Relaxed surfaces of VPO5 (Pnma)

Miller indices refer to the conventional cell with roughly a = 7.8 Å, b = 6.1 Å, c = 7.0 Å. A slab's termination, or an adsorbate's site, needn't be the most stable one. Unless it was free, the lattice is the bulk crystal's, which may come from another functional.

A (001) slab with H2O added as an adsorbate (2 H, 41 O, 8 P and 8 V atoms), relaxed in r2SCAN with the first 18 atoms held:
59
Lattice="6.1514 0 0 0 7.6546 0 0 0 28.6609" pbc="T T F"
O 3.32 2.987 6.082
O 5.893 2.987 6.079
O 1.531 1.166 6.715
V 1.53 2.722 6.683
P 4.607 2.997 6.941
O 1.532 5.02 7.123
O 4.608 1.739 7.841
O 4.609 4.268 7.777
O 1.527 3.016 8.433
P 1.53 4.641 8.564
O 4.604 6.766 8.823
O 0.314 4.985 9.424
O 2.749 4.978 9.423
V 4.606 5.29 9.362
O 0.291 0.916 9.59
O 2.772 0.921 9.588
V 4.608 1.338 9.668
O 4.609 2.814 10.204
P 1.532 0.904 10.486
O 4.609 5.561 11.176
O 1.535 7.282 11.321
O 4.607 0.427 11.37
O 1.532 2.157 11.394
P 4.609 6.77 12.15
O 1.539 4.849 12.41
V 1.534 6.322 12.959
O 3.393 2.84 13.096
O 5.845 2.848 13.119
O 3.385 6.68 13.059
O 5.836 6.684 13.057
V 1.542 2.491 13.212
O 1.543 1.019 13.762
P 4.61 2.915 14.015
O 1.562 3.452 14.849
O 4.601 4.222 14.805
O 1.533 5.984 14.774
O 4.605 1.697 14.976
P 1.544 4.731 15.683
O 4.615 6.619 15.947
V 4.618 5.144 16.484
O 0.303 4.736 16.576
O 2.775 4.768 16.589
O 2.72 1.091 16.746
O 0.289 1.055 16.788
V 4.587 1.409 16.79
O 4.592 2.889 17.324
P 1.524 0.812 17.67
O 1.55 6.865 17.96
O 4.641 5.524 18.313
O 4.537 0.404 18.38
O 1.529 1.405 19.036
P 4.606 6.784 19.199
V 1.523 6.54 19.718
O 1.493 4.987 19.818
O 3.391 6.736 20.129
O 5.854 6.857 20.083
H 1.322 0.943 20.962
O 1.566 0.126 21.445
H 2.513 0.221 21.624

A (001) slab with H2O added as an adsorbate (2 H, 41 O, 8 P and 8 V atoms), relaxed in r2SCAN with the first 18 atoms held:
59
Lattice="6.1514 0 0 0 7.6546 0 0 0 28.6609" pbc="T T F"
O 3.32 2.987 6.082
O 5.893 2.987 6.079
O 1.531 1.166 6.715
V 1.53 2.722 6.683
P 4.607 2.997 6.941
O 1.532 5.02 7.123
O 4.608 1.739 7.841
O 4.609 4.268 7.777
O 1.527 3.016 8.433
P 1.53 4.641 8.564
O 4.604 6.766 8.823
O 0.314 4.985 9.424
O 2.749 4.978 9.423
V 4.606 5.29 9.362
O 0.291 0.916 9.59
O 2.772 0.921 9.588
V 4.608 1.338 9.668
O 4.609 2.814 10.204
P 1.532 0.906 10.485
O 4.606 5.564 11.176
O 1.534 7.285 11.321
O 4.605 0.43 11.37
O 1.531 2.161 11.391
P 4.607 6.774 12.15
O 1.531 4.854 12.408
V 1.532 6.326 12.958
O 3.378 2.865 13.105
O 5.834 2.862 13.103
O 3.381 6.688 13.057
O 5.834 6.69 13.055
V 1.531 2.5 13.207
O 1.532 1.029 13.76
P 4.607 2.933 14.009
O 1.528 3.46 14.848
O 4.608 4.238 14.801
O 1.531 5.991 14.774
O 4.606 1.711 14.967
P 1.53 4.737 15.682
O 4.606 6.631 15.946
V 4.606 5.157 16.487
O 0.293 4.758 16.58
O 2.769 4.755 16.579
O 0.314 1.087 16.761
O 2.748 1.089 16.761
V 4.607 1.429 16.78
O 4.608 2.909 17.313
P 1.531 0.808 17.657
O 1.532 6.856 17.922
O 4.605 5.55 18.316
O 4.606 0.431 18.375
O 1.53 1.345 19.046
P 4.606 6.814 19.198
V 1.531 6.567 19.688
O 1.532 5.013 19.769
O 3.372 6.832 20.108
O 5.841 6.831 20.106
H 0.758 0.53 21.463
H 2.309 0.524 21.467
O 1.531 7.609 21.546

A (001) slab with NH3 added as an adsorbate (3 H, 1 N, 40 O, 8 P and 8 V atoms), relaxed in r2SCAN with the first 18 atoms held:
60
Lattice="6.1514 0 0 0 7.6546 0 0 0 28.6609" pbc="T T F"
O 3.32 2.987 6.082
O 5.893 2.987 6.079
O 1.531 1.166 6.715
V 1.53 2.722 6.683
P 4.607 2.997 6.941
O 1.532 5.02 7.123
O 4.608 1.739 7.841
O 4.609 4.268 7.777
O 1.527 3.016 8.433
P 1.53 4.641 8.564
O 4.604 6.766 8.823
O 0.314 4.985 9.424
O 2.749 4.978 9.423
V 4.606 5.29 9.362
O 0.291 0.916 9.59
O 2.772 0.921 9.588
V 4.608 1.338 9.668
O 4.609 2.814 10.204
P 1.532 0.906 10.485
O 4.607 5.564 11.176
O 1.534 7.286 11.321
O 4.605 0.431 11.37
O 1.531 2.162 11.39
P 4.607 6.774 12.15
O 1.531 4.855 12.409
V 1.532 6.327 12.959
O 3.378 2.868 13.102
O 5.834 2.865 13.101
O 3.381 6.688 13.058
O 5.835 6.69 13.055
V 1.531 2.503 13.206
O 1.532 1.032 13.758
P 4.607 2.933 14.006
O 1.529 3.46 14.849
O 4.608 4.236 14.802
O 1.531 5.992 14.774
O 4.606 1.708 14.959
P 1.53 4.739 15.683
O 4.606 6.632 15.941
V 4.606 5.159 16.484
O 0.294 4.761 16.582
O 2.768 4.758 16.581
O 0.313 1.069 16.753
O 2.749 1.07 16.753
V 4.607 1.42 16.773
O 4.608 2.901 17.304
P 1.531 0.808 17.655
O 1.532 6.865 17.958
O 4.606 5.552 18.313
O 4.607 0.434 18.375
O 1.531 1.396 19.023
P 4.607 6.816 19.195
V 1.532 6.568 19.729
O 1.532 5.018 19.902
O 3.381 6.829 20.113
O 5.833 6.828 20.111
H 1.533 0.992 21.076
N 1.533 0.078 21.534
H 0.693 7.632 22.087
H 2.371 7.633 22.09

A (001) slab (40 O, 8 P and 8 V atoms), relaxed in r2SCAN with the first 18 atoms held:
56
Lattice="6.1514 0 0 0 7.6546 0 0 0 28.6609" pbc="T T F"
O 3.32 2.987 6.082
O 5.893 2.987 6.079
O 1.531 1.166 6.715
V 1.53 2.722 6.683
P 4.607 2.997 6.941
O 1.532 5.02 7.123
O 4.608 1.739 7.841
O 4.609 4.268 7.777
O 1.527 3.016 8.433
P 1.53 4.641 8.564
O 4.604 6.766 8.823
O 0.314 4.985 9.424
O 2.749 4.978 9.423
V 4.606 5.29 9.362
O 0.291 0.916 9.59
O 2.772 0.921 9.588
V 4.608 1.338 9.668
O 4.609 2.814 10.204
P 1.532 0.905 10.485
O 4.606 5.564 11.176
O 1.534 7.283 11.319
O 4.605 0.429 11.369
O 1.53 2.159 11.392
P 4.607 6.774 12.149
O 1.531 4.853 12.407
V 1.532 6.325 12.957
O 3.38 2.859 13.112
O 5.833 2.857 13.112
O 3.381 6.688 13.057
O 5.835 6.689 13.055
V 1.531 2.495 13.209
O 1.531 1.024 13.76
P 4.606 2.943 14.019
O 1.53 3.455 14.846
O 4.607 4.255 14.797
O 1.531 5.987 14.773
O 4.606 1.735 14.994
P 1.531 4.733 15.68
O 4.606 6.642 15.962
V 4.606 5.166 16.497
O 0.29 4.747 16.575
O 2.772 4.745 16.575
O 0.312 1.148 16.749
O 2.749 1.149 16.749
V 4.606 1.46 16.809
O 4.607 2.936 17.347
P 1.531 0.808 17.608
O 1.531 6.839 17.737
O 4.606 5.563 18.325
O 4.606 0.438 18.397
O 1.53 1.187 19.05
P 4.606 6.819 19.228
O 1.531 4.983 19.452
V 1.531 6.54 19.486
O 3.32 6.804 20.089
O 5.893 6.804 20.088
